Relaxed structures: amorphous SiO2/HfO2 with an oxide layer of 75% Cs and 25% Sc

Each slab has the added oxide between SiO2 below and HfO2 above. Learned potentials melted, quenched and relaxed it. DFT then relaxed only its middle, for up to 12 steps.

A slab (Cs6Hf24O102Sc2Si24), relaxed in r2SCAN:
158
Lattice="10.5 0 0 0 10.5 0 0 0 30" pbc="T T F"
O 7.549 8.555 5.133
O 9.002 6.321 5.314
O 10.416 8.448 5.269
O 5.518 10.246 5.477
O 6.22 2.295 5.664
Si 8.935 7.883 5.674
O 3.552 1.296 5.774
O 8.865 1.651 5.857
O 2.024 6.709 5.926
O 2.268 9.375 5.886
O 0.997 1.225 6.002
O 8.237 4.099 6.124
O 0.493 4.634 6.072
Si 5.123 1.172 6.154
Si 1.264 8.144 6.173
Si 6.49 9.203 6.211
Si 9.44 5.14 6.342
Si 2.34 0.419 6.408
Si 7.66 2.62 6.376
Si 10.136 1.412 6.827
Si 1.809 5.321 6.793
O 3.163 4.462 7.095
O 5.609 8.139 7.067
O 8.773 8.165 7.282
O 7.305 10.165 7.26
O 9.89 0.076 7.706
O 0.75 8.021 7.722
O 5.156 1.197 7.792
O 9.471 5.821 7.82
O 10.246 2.674 7.856
O 2.434 0.303 8.018
O 7.465 2.416 7.98
Si 8.641 9.618 7.984
O 1.423 5.681 8.346
O 5.323 3.706 8.492
Si 4.047 4.688 8.487
O 4.529 6.225 8.498
Si 0.167 6.698 8.518
Si 5.025 7.752 8.543
Si 6.013 2.256 8.689
O 3.753 8.69 8.959
Si 2.843 9.989 9.341
Si 10.296 2.811 9.45
O 6.258 7.836 9.609
O 8.422 9.44 9.553
O 1.335 2.538 9.918
O 3.3 4.312 9.874
O 10.305 7.131 10.001
O 9.902 4.269 10.069
O 6.192 1.775 10.214
O 9.305 1.756 10.172
O 1.479 9.713 10.198
O 3.747 0.429 10.303
Si 7.34 8.667 10.482
Si 2.324 3.467 10.821
O 6.495 9.78 11.267
Si 6.385 0.858 11.547
Si 9.824 7.358 11.541
O 8.253 7.809 11.505
O 1.425 4.47 11.723
Si 10.296 4.467 11.655
Si 3.543 0.922 11.834
Si 9.285 1.662 11.802
O 3.08 2.47 11.842
Si 1.007 9.895 11.757
O 10.372 0.504 12.132
O 9.816 5.886 12.235
O 0.358 8.456 12.163
O 7.762 1.329 12.28
O 9.722 3.125 12.388
O 5.044 0.957 12.486
O 2.406 10.427 12.5
Cs 1.268 4.28 15.092
Cs 7.081 6.678 15.222
O 10.067 7.538 15.196
Cs 2.692 7.665 15.169
Cs 6.345 2.783 15.251
O 9.205 3.204 15.692
O 4.628 5.212 15.706
Cs 9.455 0.221 16.707
Hf 10.019 7.313 17.088
O 10.295 5.347 17.198
O 1.331 8.212 17.424
Hf 8.907 3.831 17.476
Sc 4.5 4.966 17.547
O 7.074 4.807 17.561
O 7.642 2.139 17.738
O 2.523 4.745 17.651
O 8.186 8.049 17.669
Cs 2.235 1.554 17.935
O 10.456 3.18 18.842
O 5.219 6.434 18.91
O 5.228 3.283 19.049
Hf 1.226 4.978 19.126
O 0.097 6.876 19.216
O 0.609 10.108 19.221
O 5.992 10.268 19.238
Sc 7.048 8.381 19.329
Hf 6.823 1.668 19.448
Hf 1.552 8.345 19.434
Hf 6.8 4.964 19.588
O 8.861 4.999 19.567
O 3.447 8.806 19.89
O 2.477 6.468 20.022
O 8.611 1.1 20.068
O 2.454 3.801 20.192
O 3.327 1.213 20.362
O 7.348 6.685 20.441
O 8.614 8.762 20.403
O 7.502 3.279 20.541
Hf 9.548 3.151 20.719
Hf 4.308 6.832 20.686
Hf 4.087 3.042 20.789
Hf 9.35 6.734 20.778
Hf 4.575 10.245 20.765
Hf 9.927 10.287 20.778
O 0.133 4.946 21.243
O 5.235 4.985 21.188
O 5.662 1.487 21.291
O 0.269 1.586 21.345
O 0.466 8.411 21.285
O 5.536 8.419 21.27
O 4.311 3.223 22.92
O 9.564 3.226 22.91
O 4.313 6.72 22.919
O 9.564 6.719 22.909
O 4.317 10.22 22.918
O 9.567 10.218 22.909
O 1.591 3.215 23.111
O 6.838 3.219 23.115
O 1.591 6.714 23.114
O 6.84 6.717 23.115
O 1.594 10.215 23.108
O 6.841 10.217 23.11
Hf 0.481 1.464 23.393
Hf 5.729 1.467 23.403
Hf 0.478 4.965 23.396
Hf 5.726 4.969 23.405
Hf 0.481 8.464 23.394
Hf 5.729 8.468 23.403
Hf 3.062 3.214 24.504
Hf 8.316 3.218 24.497
Hf 3.063 6.714 24.504
Hf 8.317 6.716 24.498
Hf 3.064 10.214 24.501
Hf 8.318 10.216 24.495
O 1.917 1.462 24.925
O 4.359 1.467 24.875
O 7.172 1.467 24.925
O 9.611 1.47 24.863
O 1.916 4.962 24.927
O 4.357 4.969 24.878
O 7.169 4.967 24.928
O 9.61 4.97 24.871
O 1.917 8.466 24.925
O 4.359 8.466 24.875
O 7.171 8.469 24.926
O 9.611 8.466 24.866

A slab (Cs6Hf24O102Sc2Si24), relaxed in r2SCAN:
158
Lattice="10.5 0 0 0 10.5 0 0 0 30" pbc="T T F"
O 5.884 4.93 5.197
O 6.747 2.186 5.283
O 7.482 9.965 5.349
O 4.007 6.961 5.481
O 6.456 7.503 5.495
O 4.28 2.982 5.646
O 2.08 8.963 5.689
O 2.395 1.121 5.765
O 1.711 3.65 5.849
O 1.597 6.34 5.819
Si 5.82 3.424 5.853
Si 5.43 6.338 5.925
Si 7.099 0.85 6.149
Si 2.645 7.499 6.171
O 8.898 7.745 6.208
Si 7.484 8.54 6.161
Si 2.865 2.581 6.286
O 9.919 5.189 6.268
Si 1.023 4.974 6.46
Si 1.762 10.338 6.52
O 0.201 0.15 6.849
O 5.765 0.5 7.049
Si 9.241 6.435 7.098
O 8.332 1.097 7.169
O 6.34 3.605 7.394
O 5.428 6.012 7.54
O 7.07 8.876 7.709
O 7.943 5.783 7.789
O 2.886 7.628 7.775
O 3.097 2.569 7.885
Si 9.657 0.679 7.98
O 2.472 10.2 7.964
O 1.308 4.886 8.062
Si 6.574 5.019 8.176
O 10.321 6.966 8.219
Si 6.027 9.979 8.3
Si 3.154 8.936 8.697
O 10.076 2.051 8.774
O 4.735 9.194 8.828
O 9.439 9.909 9.035
Si 0.594 5.875 9.119
Si 2.735 2.564 9.42
O 6.473 0.033 9.791
O 6.581 5.084 9.796
O 8.147 7.484 9.836
O 9.868 5.128 9.882
O 2.64 1.111 10.135
O 1.395 3.295 10.176
O 1.738 6.192 10.205
O 2.655 8.739 10.225
Si 9.282 8.684 10.19
Si 9.868 2.262 10.415
O 3.72 3.454 10.44
O 8.274 1.833 10.482
Si 7.274 6.371 10.637
O 0.022 8.028 10.898
Si 7.526 0.518 10.962
O 0.164 1.078 11.193
O 8.276 9.562 11.271
Si 1.738 1.054 11.51
Si 2.427 3.709 11.477
Si 9.584 4.98 11.459
O 6.158 7.085 11.502
O 9.754 3.389 11.642
O 8.111 5.512 11.765
Si 1.419 6.437 11.771
Si 2.837 8.87 11.829
Cs 5.968 3.425 11.879
Sc 6.246 8.968 12.238
O 6.663 0.645 12.334
O 2.424 5.076 12.284
O 2.007 10.193 12.283
O 2.222 2.372 12.421
O 0.087 5.783 12.443
O 4.264 9.104 12.497
O 2.15 7.601 12.576
O 6.973 8.173 14.203
Cs 9.539 7.83 14.478
Cs 1.023 4.094 14.811
Cs 1.877 0.259 14.89
Cs 6.841 4.325 15.218
Cs 6.498 0.694 15.374
O 9.294 1.926 15.684
O 3.896 2.142 15.758
O 9.335 5.639 15.784
Sc 6.24 7.842 15.905
O 4.702 9.062 16.221
O 5.548 6.414 17.244
O 7.805 7.693 17.448
Hf 9.3 2.005 17.519
O 0.021 3.737 17.542
O 10.428 0.135 17.637
Hf 3.761 2.153 17.611
O 7.879 0.169 17.681
O 2.587 0.313 17.674
O 7.991 3.806 17.702
O 2.654 3.974 17.704
Hf 9.384 5.442 17.653
O 10.444 7.438 17.685
O 2.932 7.295 17.864
Hf 3.908 9.244 17.962
O 5.18 3.591 18.092
O 5.097 0.692 18.2
Hf 4.013 5.467 18.222
Hf 9.298 9.049 18.21
O 5.483 8.836 19.143
Hf 1.269 3.757 19.228
Hf 6.662 7.188 19.169
Hf 6.666 0.17 19.255
Hf 1.283 0.339 19.27
Hf 6.754 3.92 19.271
O 0.275 5.539 19.331
Hf 1.37 7.301 19.251
O 0.115 2.025 19.381
O 8.02 5.612 19.605
O 7.518 2.024 19.695
O 2.67 2.078 19.693
O 5.442 5.607 19.666
O 0.169 9.048 19.669
O 2.669 9.099 19.738
O 2.711 5.556 19.803
O 7.944 8.983 19.762
O 1.52 0.299 21.382
O 6.771 0.297 21.384
O 1.516 3.787 21.392
O 6.767 3.786 21.386
O 1.518 7.285 21.381
O 6.769 7.287 21.379
O 4.044 0.29 21.573
O 9.294 0.293 21.58
O 4.041 3.786 21.586
O 9.292 3.79 21.589
O 4.04 7.283 21.57
O 9.291 7.291 21.577
Hf 2.924 2.037 21.872
Hf 8.176 2.041 21.874
Hf 2.924 5.534 21.871
Hf 8.176 5.539 21.868
Hf 2.929 9.037 21.859
Hf 8.179 9.041 21.867
Hf 0.264 0.291 22.967
Hf 5.51 0.286 22.963
Hf 0.26 3.789 22.975
Hf 5.512 3.784 22.969
Hf 0.26 7.29 22.964
Hf 5.509 7.284 22.958
O 1.552 2.036 23.346
O 6.8 2.038 23.343
O 1.551 5.541 23.343
O 6.8 5.538 23.335
O 1.552 9.041 23.326
O 6.8 9.038 23.331
O 4.361 2.032 23.398
O 9.612 2.039 23.402
O 4.362 5.54 23.395
O 9.611 5.545 23.397
O 4.362 9.034 23.384
O 9.613 9.04 23.395

A slab (Cs6Hf24O102Sc2Si24), relaxed in r2SCAN:
158
Lattice="10.5 0 0 0 10.5 0 0 0 30" pbc="T T F"
O 0.84 8.941 5.214
O 9.098 7.178 5.457
O 5.346 7.885 5.533
O 3.725 9.862 5.477
O 8.989 4.465 5.719
O 6.382 10.398 5.668
O 1.665 0.791 5.781
O 8.192 1.866 5.874
O 2.261 3.598 5.945
O 4.191 5.452 5.91
O 6.791 5.821 5.934
Si 2.143 9.735 5.918
Si 9.937 8.491 5.993
Si 5.168 9.394 6.101
O 8.937 9.77 6.083
Si 8.383 5.905 6.203
Si 5.375 6.476 6.332
Si 7.77 0.373 6.382
Si 1.586 2.216 6.543
Si 9.028 3.075 6.571
O 0.037 2.566 6.749
Si 2.922 4.879 6.737
O 1.899 6.135 6.976
O 2.336 8.826 7.279
O 10.449 7.977 7.448
O 5.347 9.317 7.73
O 8.534 5.994 7.828
Si 1.474 7.513 7.756
O 2.355 1.893 7.93
O 5.153 6.781 7.929
O 7.542 0.557 7.977
O 8.458 3.424 8.069
O 3.437 4.273 8.168
Si 5.214 8.133 8.844
Si 8.52 4.809 8.939
Si 2.932 2.97 8.983
O 1.558 7.289 9.347
Si 7.318 0.8 9.558
O 4.225 2.341 9.66
O 3.886 8.358 9.7
O 9.914 4.993 9.759
O 6.409 7.906 9.946
O 7.344 4.989 10.048
O 6.645 2.163 10.072
O 1.883 3.343 10.146
O 6.006 10.45 10.128
O 8.733 0.417 10.241
Si 5.102 1.325 10.604
O 0.055 9.11 10.604
Si 1.105 7.903 10.774
O 3.738 0.245 10.99
Si 10.015 0.07 11.137
O 0.573 1.283 11.092
Si 3.721 9.168 11.107
Cs 3.835 5.26 11.188
Si 10.224 5.229 11.332
Si 1.332 2.667 11.574
O 0.666 6.547 11.583
Si 6.355 8.07 11.577
Si 7.383 5.197 11.666
O 2.322 8.521 11.667
O 0.23 3.857 11.975
O 5.156 1.913 12.141
O 8.869 5.611 12.124
O 6.471 6.492 12.088
O 4.869 8.521 12.091
O 7.428 9.032 12.269
O 6.91 3.881 12.441
O 9.614 10.338 12.699
O 2.304 2.569 12.784
O 7.483 1.21 13.029
Si 6.388 2.428 13.032
Si 8.068 10.189 13.276
O 5.876 2.755 14.501
Cs 3.608 0.742 14.598
Cs 9.849 2.586 14.816
Cs 4.953 5.903 14.791
O 8.106 9.705 14.767
Cs 0.476 8.579 14.874
O 7.488 4.748 16.077
O 7.87 1.499 16.503
Hf 6.451 2.839 16.474
O 10.313 0.351 16.683
Cs 2.04 4.4 16.735
O 9.005 7.891 16.842
Sc 8.398 10.115 16.826
O 5.136 1.357 17.008
O 5.869 7.564 16.984
O 4.969 4.175 17.143
Hf 7.557 6.415 17.101
O 1.484 2.296 18.445
O 8.891 6.032 18.516
O 1.135 6.435 18.503
O 6.713 9.688 18.525
Hf 0.298 0.638 18.59
O 1.328 9.341 18.624
O 6.741 2.762 18.67
Hf 10.097 7.749 18.709
O 9.266 9.668 18.774
Hf 5.5 0.882 18.875
O 6.338 6.013 18.867
Hf 5.385 8.07 18.922
Hf 5.202 4.188 19.094
O 4.213 9.864 19.262
O 3.304 4.614 19.429
O 4.283 2.308 19.725
O 9.395 1.467 19.79
O 3.616 7.473 19.78
Hf 2.347 2.707 20.172
Hf 2.111 6.074 20.174
Hf 2.498 9.331 20.225
Hf 7.993 2.666 20.349
Hf 7.887 5.957 20.324
Sc 7.897 9.545 20.298
O 8.998 7.712 20.391
O 8.963 4.336 20.497
O 1.605 0.735 20.596
O 6.437 7.952 20.649
O 6.684 0.852 20.685
O 1.254 4.302 20.809
O 6.387 4.333 20.8
O 1.19 7.847 20.792
O 2.442 2.571 22.408
O 7.69 2.583 22.399
O 2.443 6.077 22.406
O 7.693 6.069 22.399
O 2.44 9.574 22.407
O 7.688 9.57 22.399
O 5.164 2.576 22.594
O 10.416 2.576 22.594
O 5.167 6.074 22.592
O 10.419 6.077 22.599
O 5.162 9.576 22.595
O 10.414 9.576 22.593
Hf 1.033 0.825 22.89
Hf 6.279 0.825 22.882
Hf 1.036 4.325 22.89
Hf 6.287 4.325 22.885
Hf 1.035 7.826 22.892
Hf 6.282 7.825 22.882
Hf 3.701 2.573 23.99
Hf 8.948 2.575 23.983
Hf 3.704 6.073 23.988
Hf 8.948 6.072 23.985
Hf 3.698 9.573 23.99
Hf 8.946 9.573 23.983
O 7.656 0.826 24.348
O 2.407 0.824 24.361
O 4.85 0.825 24.414
O 10.097 0.825 24.412
O 2.412 4.326 24.36
O 4.854 4.324 24.412
O 7.659 4.327 24.36
O 10.101 4.323 24.414
O 2.41 7.826 24.363
O 4.852 7.823 24.411
O 7.658 7.822 24.351
O 10.098 7.826 24.415

A slab (Cs6Hf24O102Sc2Si24), relaxed in r2SCAN:
158
Lattice="10.5 0 0 0 10.5 0 0 0 30" pbc="T T F"
O 9.739 0.756 5.151
O 1.187 9.284 5.28
O 9.006 8.667 5.479
O 8.738 3.546 5.577
O 8.251 6.157 5.562
Si 10.173 9.781 5.737
O 2.245 6.961 5.937
O 3.973 8.956 5.88
O 6.047 0.08 5.996
Si 9.345 2.083 6.061
O 5.645 2.652 6.087
O 3.972 4.904 6.087
O 6.487 8.022 6.149
Si 2.411 8.58 6.152
Si 8.047 7.609 6.276
Si 8.325 4.835 6.499
O 3.032 2.526 6.605
Si 5.438 9.182 6.555
O 0.265 2.458 6.727
Si 4.377 3.445 6.719
Si 6.451 1.424 6.799
O 8.058 1.578 6.922
Si 2.793 5.747 6.866
O 1.712 4.614 7.338
O 6.914 4.845 7.346
Si 1.647 2.975 7.36
O 10.213 9.863 7.358
O 9.506 5.06 7.612
O 2.159 9.079 7.688
O 8.411 7.379 7.885
O 3.34 6.514 8.178
O 5.422 9.258 8.198
O 5.941 1.275 8.332
O 4.755 3.789 8.279
O 0.404 7.352 8.281
Si 0.667 8.96 8.302
Si 9.608 6.411 8.51
Si 6.05 4.673 8.727
O 1.731 2.239 8.789
Si 5.206 0.042 9.145
O 5.601 6.122 9.335
O 3.629 0.211 9.533
Si 4.064 6.686 9.592
O 7.106 3.884 9.729
O 1.139 9.48 9.8
O 9.723 2.964 9.925
O 1.111 4.656 9.914
Si 0.865 3.029 10.015
O 3.676 8.188 10.036
O 9.477 6.169 10.117
O 7.893 1.308 10.348
Si 2.754 9.528 10.266
Si 8.187 2.894 10.511
O 5.991 10.09 10.468
Si 0.27 5.607 10.945
O 3.664 5.827 10.902
Si 6.898 0.545 11.39
O 1.367 2.66 11.517
O 1.264 6.781 11.455
O 2.702 9.711 11.87
O 5.898 1.697 12.014
O 8.022 3.182 12.114
Si 2.678 6.242 12.129
O 10.396 4.716 12.248
Cs 6.605 6.859 12.302
O 7.616 10.227 12.56
Si 1.159 3.737 12.798
O 2.389 4.846 12.901
Si 6.584 2.877 12.988
O 3.264 7.405 13.063
Si 3.429 9.063 13.216
Cs 0.086 0.201 13.287
O 5.857 4.231 13.273
O 4.987 9.368 13.313
O 0.934 3.012 14.152
Sc 6.397 10.477 14.165
O 6.852 1.972 14.335
O 2.63 9.656 14.466
Cs 9.023 3.38 15.365
Cs 4.001 3.574 15.42
O 7.102 9.504 15.707
O 0.886 0.37 16.259
O 4.717 0.386 16.428
Hf 2.776 10.137 16.464
O 3.075 8.265 16.9
Cs 7.939 6.841 17.059
O 8.338 0.928 17.338
Hf 6.393 10.341 17.332
O 4.933 5.815 17.4
Hf 10.278 0.352 17.885
Cs 0.975 5.113 17.858
Hf 4.226 7.444 18.247
O 9.909 8.956 18.185
O 2.316 0.157 18.442
O 5.92 8.736 18.449
O 6.828 3.97 18.468
O 9.98 2.59 18.724
O 3.556 3.448 18.722
Hf 7.896 2.387 18.793
O 6.429 1.025 19.058
Hf 5.056 4.735 19.114
O 3.099 6.011 19.384
O 3.246 8.457 19.72
O 9.991 0.292 19.938
O 8.229 7.416 19.866
O 5.513 6.568 19.975
O 0.49 6.99 20.088
Hf 9.78 8.664 20.186
Hf 2.928 10.373 20.309
Hf 6.527 8.155 20.5
Hf 2.976 3.032 20.566
O 4.249 1.436 20.675
Hf 10.294 2.147 20.714
O 8.137 2.325 20.742
O 1.66 1.415 20.755
Hf 2.248 7.15 20.781
Sc 6.17 1.026 21.041
O 1.117 3.892 21.052
O 4.596 4.15 21.108
O 1.314 9.198 21.142
O 5.005 9.616 21.119
O 7.966 9.586 21.148
O 2.925 2.765 22.736
O 6.413 2.762 22.739
O 9.9 2.764 22.734
O 2.935 8.016 22.729
O 6.425 8.014 22.734
O 9.915 8.015 22.732
O 2.921 0.044 22.923
O 6.419 0.044 22.932
O 9.916 0.042 22.925
O 2.923 5.291 22.933
O 6.419 5.293 22.938
O 9.918 5.29 22.932
Hf 1.168 4.184 23.216
Hf 4.671 4.178 23.225
Hf 8.165 4.178 23.223
Hf 1.169 9.433 23.209
Hf 4.671 9.429 23.213
Hf 8.167 9.428 23.215
Hf 2.917 1.514 24.318
Hf 6.415 1.515 24.325
Hf 9.912 1.516 24.317
Hf 2.926 6.769 24.317
Hf 6.423 6.769 24.324
Hf 9.921 6.767 24.318
O 1.166 0.374 24.735
O 4.663 0.369 24.74
O 8.168 0.369 24.742
O 1.16 2.814 24.684
O 4.665 2.812 24.702
O 8.159 2.812 24.7
O 1.172 5.628 24.741
O 4.67 5.624 24.749
O 8.174 5.622 24.746
O 1.176 8.067 24.681
O 4.676 8.066 24.692
O 8.172 8.065 24.695

A slab (Cs6Hf24O102Sc2Si24), relaxed in r2SCAN:
158
Lattice="10.5 0 0 0 10.5 0 0 0 30" pbc="T T F"
O 8.508 2.124 5.339
O 8 7.351 5.349
O 0.157 7.94 5.306
O 2.84 7.321 5.389
O 0.565 1.267 5.493
O 2.162 9.77 5.503
O 5.884 2.443 5.578
O 5.411 6.386 5.554
O 3.276 1.653 5.709
O 7.429 4.682 5.707
O 9.048 9.944 5.704
Si 1.643 8.293 5.886
Si 9.534 1 5.971
Si 7.337 3.072 6.012
Si 6.974 6.236 6.025
Si 9.2 8.319 5.955
Si 1.981 0.748 6.118
Si 3.934 6.487 6.248
Si 4.66 1.943 6.528
O 3.195 5.057 6.473
O 4.979 0.571 7.344
O 1.437 8.235 7.483
O 9.583 1.3 7.575
O 7.467 2.858 7.62
O 4.41 3.12 7.617
O 7.012 6.582 7.626
O 9.196 7.953 7.558
O 4.149 7.168 7.69
O 1.915 0.639 7.764
Si 3.121 4.091 7.761
O 1.792 3.168 7.893
O 7.395 0.229 8.19
Si 8.22 1.629 8.378
Si 5.835 0.018 8.597
Si 8.152 7.243 8.587
O 5.754 8.904 8.588
Si 1.863 1.843 8.855
Si 1.191 7.69 8.951
Si 4.466 8.038 9.063
O 3.341 4.807 9.206
O 0.44 6.278 9.201
O 8.537 5.93 9.544
O 2.597 7.269 9.634
O 8.164 8.43 9.732
O 0.417 8.88 9.696
O 0.594 1.532 9.842
O 3.082 2.016 9.864
O 8.554 1.97 9.902
O 3.754 9.313 9.887
O 5.669 0.886 9.956
O 4.908 6.814 10.097
Si 3.47 6.02 10.242
Si 9.923 5.98 10.445
Si 9.54 8.783 10.55
Si 9.776 1.322 10.786
Cs 6.505 4.116 10.858
O 10.325 4.651 11.229
O 9.444 10.26 11.191
O 9.774 7.352 11.393
Si 2.924 1.868 11.484
Si 3.611 9.55 11.509
Si 5.677 0.99 11.617
O 2.563 0.289 11.774
O 3.158 5.659 11.754
O 4.446 2.083 12.003
O 9.933 2.203 12.104
O 1.894 2.955 12.085
O 5.065 10.027 12.079
O 6.966 1.448 12.338
O 3.194 8.223 12.266
Si 0.35 3.532 12.399
Si 3.289 6.763 13.039
O 0.178 4.083 13.84
O 1.857 6.705 13.798
O 4.574 6.471 13.893
Cs 7.564 7.134 14.17
Cs 6.147 0.236 14.964
Cs 2.58 3.847 15.306
Hf 1.266 7.894 15.267
O 10.129 8.968 15.486
O 2.74 9.079 15.597
Cs 8.793 3.7 15.933
O 4.147 1.259 16.805
O 1.271 6.649 16.761
O 7.804 6.25 16.918
Sc 9.764 10.199 17.029
O 8.111 0.807 17.066
Cs 4.595 6.702 17.116
Sc 2.744 10.345 17.09
O 1.031 0.846 17.185
O 2.305 8.716 18.417
O 9.705 8.462 18.463
Hf 4.519 1.883 18.613
O 6.313 2.989 18.564
O 2.703 3.073 18.642
Hf 8.144 6.939 18.623
O 6.557 8.188 18.605
O 9.704 2.95 18.71
Hf 0.977 7.123 18.666
O 9.761 0.523 18.945
Hf 7.856 1.481 18.951
O 5.892 0.474 19.126
Hf 0.984 1.703 19.124
O 9.968 5.862 19.129
O 3.04 0.575 19.174
O 2.107 5.887 19.609
O 4.658 5.243 19.822
O 7.705 5.359 19.91
Hf 9.546 4.228 20.196
Hf 2.928 4.281 20.241
Hf 6.332 9.287 20.194
Hf 6.185 4.143 20.26
Hf 2.603 9.445 20.283
Hf 9.705 9.54 20.321
O 7.939 0.115 20.462
O 0.99 0.273 20.59
O 4.51 2.795 20.713
O 7.979 2.89 20.718
O 0.953 3.196 20.671
O 8.095 8.126 20.742
O 0.926 8.187 20.668
O 4.439 8.609 20.691
O 2.732 4.117 22.387
O 6.229 4.123 22.384
O 9.731 4.118 22.382
O 2.733 9.365 22.386
O 6.231 9.373 22.382
O 9.728 9.368 22.383
O 2.73 1.588 22.578
O 6.23 1.595 22.577
O 9.731 1.591 22.579
O 2.73 6.838 22.58
O 6.23 6.846 22.583
O 9.731 6.84 22.573
Hf 0.982 2.705 22.868
Hf 4.479 2.708 22.868
Hf 7.981 2.709 22.865
Hf 0.981 7.954 22.865
Hf 4.479 7.957 22.87
Hf 7.981 7.959 22.866
Hf 2.73 0.118 23.97
Hf 6.23 0.122 23.967
Hf 9.729 0.12 23.968
Hf 2.73 5.368 23.972
Hf 6.23 5.372 23.971
Hf 9.73 5.371 23.965
O 0.98 4.075 24.339
O 4.481 4.076 24.343
O 7.981 4.077 24.339
O 0.979 9.324 24.337
O 4.481 9.326 24.343
O 7.98 9.327 24.341
O 0.98 1.266 24.397
O 4.479 1.268 24.394
O 7.979 1.269 24.392
O 0.977 6.517 24.394
O 4.478 6.518 24.398
O 7.983 6.519 24.393

A slab (Cs6Hf24O102Sc2Si24), relaxed in r2SCAN:
158
Lattice="10.5 0 0 0 10.5 0 0 0 30" pbc="T T F"
O 2.934 7.616 5.07
O 2.021 5.082 5.224
O 2.283 10.496 5.438
O 10.009 3.853 5.589
O 4.697 5.555 5.628
O 1.854 2.555 5.844
O 7.084 4.106 5.845
Si 3.159 6.142 5.754
Si 1.091 3.98 6.022
Si 2.674 8.983 5.952
O 6.705 0.15 6.203
Si 2.622 1.268 6.422
O 4.266 1.364 6.41
Si 8.585 3.684 6.436
O 9.384 10.019 6.399
Si 6.032 5.204 6.518
O 4.204 9.258 6.53
Si 5.177 0.056 6.809
O 8.49 2.088 6.779
O 6.965 6.523 6.772
O 1.292 8.655 6.784
Si 8.154 0.487 6.93
O 9.471 7.399 7.002
Si 10.236 8.835 7.195
O 2.877 6.383 7.341
O 1.141 4.42 7.588
O 8.774 4.814 7.616
Si 8.352 6.4 7.634
O 2.164 1.002 7.982
O 5.543 4.683 7.992
Si 2.068 5.465 8.405
O 5.476 10.496 8.372
O 8.065 0.122 8.508
O 10.206 9.215 8.775
O 3.229 4.69 9.176
O 8.264 6.817 9.215
Si 4.761 4.307 9.335
Si 6.695 10.268 9.383
O 4.942 2.722 9.507
O 1.189 6.156 9.52
Si 2.223 1.282 9.594
O 3.577 0.516 10.099
O 0.8 0.694 10.061
O 6.433 8.868 10.146
Si 0.328 9.658 10.19
O 2.28 2.701 10.366
O 6.391 0.902 10.502
Si 4.85 1.486 10.534
O 1.62 8.762 10.47
O 5.302 5.096 10.601
Si 8.539 6.696 10.818
O 4.069 8.323 11.018
Si 1.006 5.91 11.122
O 7.741 5.394 11.345
O 10.055 6.541 11.289
Cs 8.953 2.31 11.444
Si 5.595 8.474 11.524
O 9.854 9.712 11.465
O 0.922 4.388 11.655
O 8.1 7.956 11.738
Si 2.59 8.275 11.666
Si 6.196 5.465 11.888
O 2.139 6.721 11.949
O 4.455 1.771 12.033
Si 2.065 3.213 11.96
O 5.834 7.025 12.25
O 5.645 9.66 12.646
O 1.481 1.902 12.722
Si 9.076 8.901 12.68
O 3.198 3.886 12.874
Sc 3.062 0.61 13.017
O 2.522 9.148 13.002
O 6.059 4.541 13.147
O 8.112 10.044 13.35
O 6.617 1.643 13.584
Si 6.599 0.054 13.698
Sc 4.929 2.887 13.747
O 9.859 8.165 13.814
O 3.756 1.297 14.593
Cs 3.784 6.36 14.623
O 6.149 10.096 15.191
Cs 8.14 3.483 15.282
O 5.255 3.605 15.551
Cs 1.763 3.055 15.692
Cs 7.494 7.453 15.653
Cs 0.981 9.311 15.734
Hf 5.402 0.16 16.968
O 3.8 9.476 17.149
O 3.533 4.885 17.185
Hf 5.175 3.625 17.458
O 6.625 1.916 17.552
O 4.051 1.776 17.688
O 6.82 4.758 17.732
O 6.806 9.573 17.839
O 1.573 7.212 18.559
O 9.226 7.079 18.707
O 1.575 3.568 18.783
O 9.066 0.292 18.887
O 9.09 3.65 18.865
Hf 2.909 8.896 18.865
O 1.714 0.18 19.032
Hf 2.972 5.469 18.957
O 4.087 7.14 19.04
Hf 7.933 1.905 19.094
Hf 2.793 1.974 19.226
Hf 7.947 5.466 19.213
Hf 8.051 8.819 19.23
O 6.803 7.157 19.293
O 4.308 3.993 19.564
O 4.498 9.638 19.907
Hf 0.364 7.152 20.24
Hf 0.128 3.75 20.324
O 9.884 8.899 20.36
Hf 10.443 0.322 20.532
O 6.711 1.357 20.465
Hf 5.316 7.727 20.53
O 1.622 5.384 20.579
O 1.28 2.008 20.737
O 6.937 4.697 20.82
O 9.506 5.486 20.765
O 2.106 8.476 20.764
O 3.874 1.778 20.88
O 9.297 2.05 20.867
O 6.953 9.227 20.851
Hf 5.221 0.315 21.575
Hf 5.127 3.957 21.637
O 4.246 6.003 21.585
O 6.629 7.114 22.059
O 4.603 8.675 22.252
O 1.076 10.483 22.251
O 0.711 3.839 22.376
O 0.93 7.099 22.391
O 9.087 10.458 22.374
Hf 2.287 1.847 22.513
O 5.969 2.439 22.555
Hf 7.926 5.527 22.63
O 8.973 7.317 22.628
Hf 7.893 1.704 22.665
O 3.335 3.665 22.665
Hf 2.23 5.46 22.69
Hf 2.518 8.884 22.699
O 3.514 0.307 22.937
O 8.582 3.623 22.869
O 6.586 0.12 23.033
Hf 7.589 8.826 23.036
O 6.017 5.039 23.41
Hf 5.144 6.903 23.489
O 3.148 7.05 23.751
Hf 10.394 0.056 23.963
Hf 10.218 3.672 24.07
Hf 10.333 7.21 24.089
O 1.106 1.888 24.176
O 1.187 8.935 24.329
O 9.102 1.706 24.357
O 1.099 5.314 24.399
O 9.123 5.497 24.41
O 6.419 8.03 24.441
O 9.16 8.967 24.514
